Relaxed structures from a DFT study of AlMe2Cl adsorbed on θ-TaN(0001), with a full layer of NH in the places of the next N

They can include metastable forms and reference structures, such as a clean host or a free molecule. Learned potentials proposed many of the starting structures, and made any amorphous part.

A slab (AlC2ClH18N48Ta48), relaxed in r2SCAN+rVV10 with the first 36 atoms held:
118
Lattice="10.1499 0 0 -5.0749 8.79 0 0 0 32" pbc="T T F"
Ta 0 0 5
Ta 5.075 0 5
Ta 2.537 1.465 5
Ta 7.612 1.465 5
Ta 0 2.93 5
Ta 5.075 2.93 5
Ta -2.537 4.395 5
Ta 2.537 4.395 5
Ta 0 5.86 5
Ta 5.075 5.86 5
Ta -2.537 7.325 5
Ta 2.537 7.325 5
N 3.383 0 6.44
N 8.458 0 6.44
N 0.846 1.465 6.44
N 5.921 1.465 6.44
N -1.692 2.93 6.44
N 3.383 2.93 6.44
N 0.846 4.395 6.44
N 5.921 4.395 6.44
N -1.692 5.86 6.44
N 3.383 5.86 6.44
N -4.229 7.325 6.44
N 0.846 7.325 6.44
Ta 0 0 7.88
Ta 5.075 0 7.88
Ta 2.537 1.465 7.88
Ta 7.612 1.465 7.88
Ta 0 2.93 7.88
Ta 5.075 2.93 7.88
Ta -2.537 4.395 7.88
Ta 2.537 4.395 7.88
Ta 0 5.86 7.88
Ta 5.075 5.86 7.88
Ta -2.537 7.325 7.88
Ta 2.537 7.325 7.88
N 8.457 -0.001 9.314
N 0.845 1.464 9.312
N 5.921 1.465 9.313
N 3.383 2.93 9.313
N 8.457 2.929 9.313
N 0.846 4.395 9.312
N 5.921 4.395 9.314
N -1.692 5.859 9.314
N 3.383 5.86 9.313
N -4.229 7.324 9.313
N 0.846 7.324 9.313
N -1.692 8.789 9.312
Ta 10.147 0 10.768
Ta 2.538 1.465 10.767
Ta 7.611 1.463 10.773
Ta -0.003 2.929 10.765
Ta 5.077 2.929 10.769
Ta 2.539 4.393 10.769
Ta 7.612 4.393 10.775
Ta -0.002 5.857 10.769
Ta 5.075 5.86 10.771
Ta -2.54 7.323 10.77
Ta 2.535 7.323 10.772
Ta -0.001 8.787 10.768
N 8.453 0.004 12.18
N 0.845 1.468 12.17
N 5.924 1.463 12.176
N 3.389 2.929 12.173
N 8.453 2.928 12.179
N 0.847 4.389 12.173
N 5.928 4.395 12.18
N -1.697 5.851 12.182
N 3.383 5.859 12.175
N 0.843 7.318 12.174
N 5.917 7.33 12.174
N -1.694 8.789 12.171
Ta 10.142 0.011 13.637
Ta 2.534 1.469 13.633
Ta 0.003 2.934 13.617
Ta 5.087 2.93 13.637
Ta 2.538 4.391 13.638
Ta -0.004 5.845 13.64
Ta 5.078 5.863 13.636
Ta -2.543 7.324 13.637
Ta 2.534 7.321 13.644
Ta -0.004 8.782 13.63
Ta 7.615 1.465 13.658
Ta -2.523 4.386 13.663
N 5.898 1.451 14.844
N 3.381 0.005 14.861
N 0.852 1.467 14.858
N 3.382 2.93 14.863
N 0.851 4.391 14.867
N 5.908 4.4 14.869
N -1.686 5.881 14.862
N 3.387 5.86 14.868
N -4.227 7.328 14.865
N 0.846 7.328 14.866
N 3.386 8.78 14.875
N 8.388 2.918 15.077
H -0.818 2.753 15.505
H 3.388 0.011 15.873
H 8.487 0.011 15.888
H 5.9 1.446 15.855
H 0.861 1.486 15.875
H 3.377 2.925 15.876
H 0.855 4.354 15.881
H 5.858 4.462 15.878
H -1.702 5.88 15.873
H 3.39 5.865 15.88
H 0.836 7.342 15.878
H -4.223 7.355 15.877
Al 7.903 3.097 17
H 6.761 5.523 17.335
H 6.855 0.703 17.489
H 5.629 1.958 17.735
C 6.703 1.742 17.799
Cl -0.208 2.589 17.781
C -2.596 4.897 17.755
H -1.689 5.512 17.805
H 7.277 4.716 18.801
H 6.944 1.773 18.868

A slab (AlC2ClH18N48Ta48), relaxed in r2SCAN+rVV10 with the first 36 atoms held:
118
Lattice="10.1499 0 0 -5.0749 8.79 0 0 0 32" pbc="T T F"
Ta 0 0 5
Ta 5.075 0 5
Ta 2.537 1.465 5
Ta 7.612 1.465 5
Ta 0 2.93 5
Ta 5.075 2.93 5
Ta -2.537 4.395 5
Ta 2.537 4.395 5
Ta 0 5.86 5
Ta 5.075 5.86 5
Ta -2.537 7.325 5
Ta 2.537 7.325 5
N 3.383 0 6.44
N 8.458 0 6.44
N 0.846 1.465 6.44
N 5.921 1.465 6.44
N -1.692 2.93 6.44
N 3.383 2.93 6.44
N 0.846 4.395 6.44
N 5.921 4.395 6.44
N -1.692 5.86 6.44
N 3.383 5.86 6.44
N -4.229 7.325 6.44
N 0.846 7.325 6.44
Ta 0 0 7.88
Ta 5.075 0 7.88
Ta 2.537 1.465 7.88
Ta 7.612 1.465 7.88
Ta 0 2.93 7.88
Ta 5.075 2.93 7.88
Ta -2.537 4.395 7.88
Ta 2.537 4.395 7.88
Ta 0 5.86 7.88
Ta 5.075 5.86 7.88
Ta -2.537 7.325 7.88
Ta 2.537 7.325 7.88
N 3.382 -0.001 9.313
N 8.457 0 9.312
N 0.846 1.465 9.313
N 5.92 1.465 9.313
N -1.692 2.93 9.314
N 3.383 2.929 9.313
N 0.846 4.394 9.313
N 5.922 4.395 9.314
N -1.693 5.859 9.314
N 3.384 5.859 9.313
N -4.229 7.324 9.313
N 0.845 7.324 9.312
Ta -0.001 0 10.769
Ta 2.535 1.464 10.771
Ta 7.61 1.464 10.769
Ta -0.002 2.931 10.769
Ta 5.075 2.928 10.771
Ta -2.538 4.394 10.775
Ta 2.539 4.394 10.77
Ta -0.003 5.858 10.767
Ta 5.077 5.858 10.77
Ta -2.539 7.324 10.773
Ta 2.538 7.322 10.768
Ta -0.003 8.787 10.767
N 0.842 1.47 12.173
N 5.917 1.458 12.172
N 3.384 2.929 12.175
N 8.452 2.936 12.182
N 0.847 4.4 12.176
N 5.929 4.392 12.181
N -1.695 5.861 12.18
N 3.391 5.859 12.173
N -4.226 7.325 12.176
N 0.845 7.319 12.17
N -1.698 8.784 12.178
N 3.38 8.788 12.171
Ta 10.145 0.005 13.63
Ta 2.532 1.466 13.642
Ta 7.606 1.461 13.636
Ta -0.005 2.942 13.638
Ta 5.078 2.922 13.635
Ta 2.54 4.396 13.64
Ta 0.004 5.852 13.623
Ta 5.09 5.855 13.639
Ta 2.535 7.314 13.634
Ta -0.01 8.773 13.633
Ta -2.521 4.4 13.666
Ta -2.536 7.323 13.655
N 5.901 7.347 14.847
N 3.386 0.016 14.866
N 0.845 1.466 14.864
N 5.92 1.46 14.862
N 3.388 2.932 14.868
N 8.461 2.907 14.858
N 0.853 4.397 14.871
N 5.912 4.382 14.873
N 3.386 5.862 14.864
N 0.853 7.327 14.862
N 3.381 8.787 14.861
N -1.768 5.882 15.078
H -0.831 6.094 15.5
H 8.462 0 15.874
H 5.912 1.439 15.875
H 0.845 1.457 15.877
H -1.677 2.917 15.868
H 3.395 2.922 15.88
H 0.871 4.4 15.884
H 5.83 4.353 15.882
H 3.386 5.89 15.877
H 5.885 7.341 15.858
H 0.842 7.38 15.876
H -1.63 8.765 15.879
Al -2.264 5.732 16.997
H 5.226 5.832 17.305
H -0.711 3.644 17.501
H 7.736 3.194 17.694
C 6.129 6.281 17.729
C -1.696 4.018 17.801
Cl -0.806 7.245 17.757
H -4.182 7.364 17.776
H 6.171 5.955 18.776
H -1.627 4.207 18.879

A slab (AlC2ClH18N48Ta48), relaxed in rev-vdW-DF2 with the first 36 atoms held:
118
Lattice="10.1844 0 0 -5.0922 8.8199 0 0 0 32.1088" pbc="T T F"
Ta 0 0 5.017
Ta 5.092 0 5.017
Ta 2.546 1.47 5.017
Ta 7.638 1.47 5.017
Ta 0 2.94 5.017
Ta 5.092 2.94 5.017
Ta -2.546 4.41 5.017
Ta 2.546 4.41 5.017
Ta 0 5.88 5.017
Ta 5.092 5.88 5.017
Ta -2.546 7.35 5.017
Ta 2.546 7.35 5.017
N 3.394 0 6.462
N 8.487 0 6.462
N 0.849 1.47 6.462
N 5.941 1.47 6.462
N -1.698 2.94 6.462
N 3.395 2.94 6.462
N 0.849 4.41 6.462
N 5.941 4.41 6.462
N -1.698 5.88 6.462
N 3.394 5.88 6.462
N -4.243 7.35 6.462
N 0.849 7.35 6.462
Ta 0 0 7.907
Ta 5.092 0 7.907
Ta 2.546 1.47 7.907
Ta 7.638 1.47 7.907
Ta 0 2.94 7.907
Ta 5.092 2.94 7.907
Ta -2.546 4.41 7.907
Ta 2.546 4.41 7.907
Ta 0 5.88 7.907
Ta 5.092 5.88 7.907
Ta -2.546 7.35 7.907
Ta 2.546 7.35 7.907
N 3.395 0 9.344
N 8.486 0 9.345
N 0.848 1.47 9.344
N 5.941 1.471 9.345
N -1.697 2.94 9.345
N 3.395 2.94 9.345
N 0.849 4.409 9.346
N 5.941 4.41 9.345
N -1.697 5.88 9.344
N 3.394 5.879 9.346
N -4.244 7.35 9.345
N 0.849 7.35 9.345
Ta 5.091 0.002 10.803
Ta 2.546 1.471 10.803
Ta 7.639 1.47 10.807
Ta 0.002 2.939 10.805
Ta 5.092 2.94 10.809
Ta -2.545 4.408 10.805
Ta 2.546 4.408 10.812
Ta 0.001 5.88 10.806
Ta 5.089 5.876 10.806
Ta -2.549 7.348 10.804
Ta 2.544 7.348 10.806
Ta 5.091 8.817 10.806
N 3.391 0.003 12.212
N 0.852 1.466 12.216
N 5.938 1.477 12.218
N -1.691 2.939 12.213
N 3.398 2.942 12.222
N 0.858 4.411 12.224
N 5.939 4.405 12.216
N -1.698 5.883 12.211
N 3.389 5.873 12.221
N 5.937 7.345 12.213
N 0.845 7.356 12.212
N 3.394 8.819 12.215
Ta 5.084 0.011 13.675
Ta 2.538 1.468 13.669
Ta 7.64 1.47 13.686
Ta 0.01 2.936 13.682
Ta 5.091 2.936 13.699
Ta -2.538 4.409 13.674
Ta 2.543 4.392 13.71
Ta 0 5.883 13.681
Ta 5.083 5.869 13.682
Ta 2.539 7.348 13.679
Ta -2.553 7.354 13.679
Ta 5.091 8.815 13.683
N 0.846 1.465 14.922
N 5.953 1.464 14.916
N -1.696 2.943 14.916
N 0.829 4.421 14.91
N 5.968 4.42 14.898
N -1.697 5.886 14.913
N 3.39 5.896 14.922
N 5.94 7.349 14.917
N 0.845 7.355 14.914
N -1.699 8.816 14.913
N 3.394 8.819 14.919
N 3.453 3 15.128
H 3.153 2.075 15.55
H 8.473 0.007 15.94
H 5.88 1.442 15.939
H 0.835 1.456 15.944
H -1.702 2.956 15.938
H 0.832 4.415 15.93
H 5.973 4.442 15.918
H -1.698 5.891 15.935
H 3.405 5.988 15.94
H -4.223 7.35 15.939
H 0.832 7.386 15.935
H -1.644 8.81 15.938
Al 3.574 3.501 17.068
H 4.95 5.793 17.387
H 0.985 3.13 17.554
Cl 4.203 1.471 17.81
H 5.952 4.389 17.835
H 1.41 4.85 17.781
C 4.917 4.773 17.805
C 1.788 3.815 17.877
H 4.62 4.883 18.864
H 1.913 3.645 18.961

A slab (AlC2ClH18N48Ta48), relaxed in vdW-DF2 with the first 36 atoms held:
118
Lattice="10.427 0 0 -5.2135 9.03 0 0 0 32.8736" pbc="T T F"
Ta 0 0 5.137
Ta 5.214 0 5.137
Ta 2.606 1.505 5.137
Ta 7.82 1.505 5.137
Ta 0 3.01 5.137
Ta 5.214 3.01 5.137
Ta -2.606 4.515 5.137
Ta 2.606 4.515 5.137
Ta 0 6.02 5.137
Ta 5.213 6.02 5.137
Ta -2.606 7.525 5.137
Ta 2.606 7.525 5.137
N 3.475 0 6.616
N 8.689 0 6.616
N 0.869 1.505 6.616
N 6.083 1.505 6.616
N -1.738 3.01 6.616
N 3.475 3.01 6.616
N 0.869 4.515 6.616
N 6.083 4.515 6.616
N -1.738 6.02 6.616
N 3.475 6.02 6.616
N -4.345 7.525 6.616
N 0.869 7.525 6.616
Ta 0 0 8.095
Ta 5.214 0 8.095
Ta 2.606 1.505 8.095
Ta 7.82 1.505 8.095
Ta 0 3.01 8.095
Ta 5.214 3.01 8.095
Ta -2.606 4.515 8.095
Ta 2.606 4.515 8.095
Ta 0 6.02 8.095
Ta 5.213 6.02 8.095
Ta -2.606 7.525 8.095
Ta 2.606 7.525 8.095
N 3.475 0 9.565
N 8.688 -0.001 9.566
N 0.868 1.505 9.566
N 6.082 1.506 9.567
N -1.737 3.009 9.566
N 3.475 3.01 9.567
N 0.87 4.514 9.568
N 6.082 4.514 9.566
N -1.738 6.02 9.565
N 3.475 6.018 9.567
N 0.869 7.525 9.566
N 6.081 7.524 9.566
Ta 5.212 0.002 11.061
Ta 2.607 1.506 11.061
Ta 7.821 1.506 11.065
Ta 0.002 3.01 11.063
Ta 5.212 3.01 11.07
Ta -2.606 4.513 11.063
Ta 2.607 4.513 11.072
Ta 0.001 6.02 11.064
Ta 5.21 6.016 11.065
Ta -2.61 7.523 11.062
Ta 2.605 7.523 11.065
Ta 5.212 9.026 11.063
N 3.471 0.001 12.502
N 0.872 1.5 12.505
N 6.079 1.513 12.511
N -1.731 3.008 12.504
N 3.478 3.012 12.515
N 0.878 4.515 12.515
N 6.08 4.508 12.507
N -1.739 6.022 12.502
N 3.47 6.013 12.511
N 0.864 7.531 12.503
N 6.078 7.518 12.503
N 3.475 9.029 12.505
Ta 5.203 0.015 14.004
Ta 2.598 1.496 13.993
Ta 7.824 1.506 14.013
Ta 0.017 3.006 14.01
Ta 5.203 3.003 14.039
Ta -2.598 4.511 13.999
Ta 2.605 4.495 14.046
Ta 0.001 6.024 14.008
Ta 5.202 6.003 14.009
Ta -2.615 7.528 14.007
Ta 2.598 7.525 14.005
Ta 5.214 9.023 14.009
N 6.116 4.525 15.234
N -1.738 6.024 15.248
N 0.864 7.531 15.248
N -1.741 9.021 15.247
N 0.864 1.496 15.259
N 6.101 1.495 15.252
N -1.735 3.012 15.251
N 0.846 4.528 15.25
N 3.469 6.045 15.255
N 6.08 7.519 15.252
N 3.476 9.029 15.254
N 3.542 3.1 15.52
H 3.135 2.221 15.908
H 6.147 4.553 16.246
H 8.677 0.003 16.271
H 0.837 1.485 16.276
H 6.048 1.462 16.269
H -1.74 3.022 16.269
H 0.822 4.527 16.264
H -1.739 6.026 16.266
H 3.484 6.121 16.268
H -4.334 7.515 16.27
H 0.853 7.558 16.266
H -1.689 9.019 16.265
Al 3.703 3.524 17.527
H 4.967 5.871 17.798
H 1.119 3.08 17.926
Cl 4.411 1.49 18.227
H 6.058 4.537 18.197
H 1.484 4.796 18.169
C 5.011 4.862 18.223
C 1.88 3.779 18.293
H 4.763 4.965 19.287
H 1.952 3.614 19.374
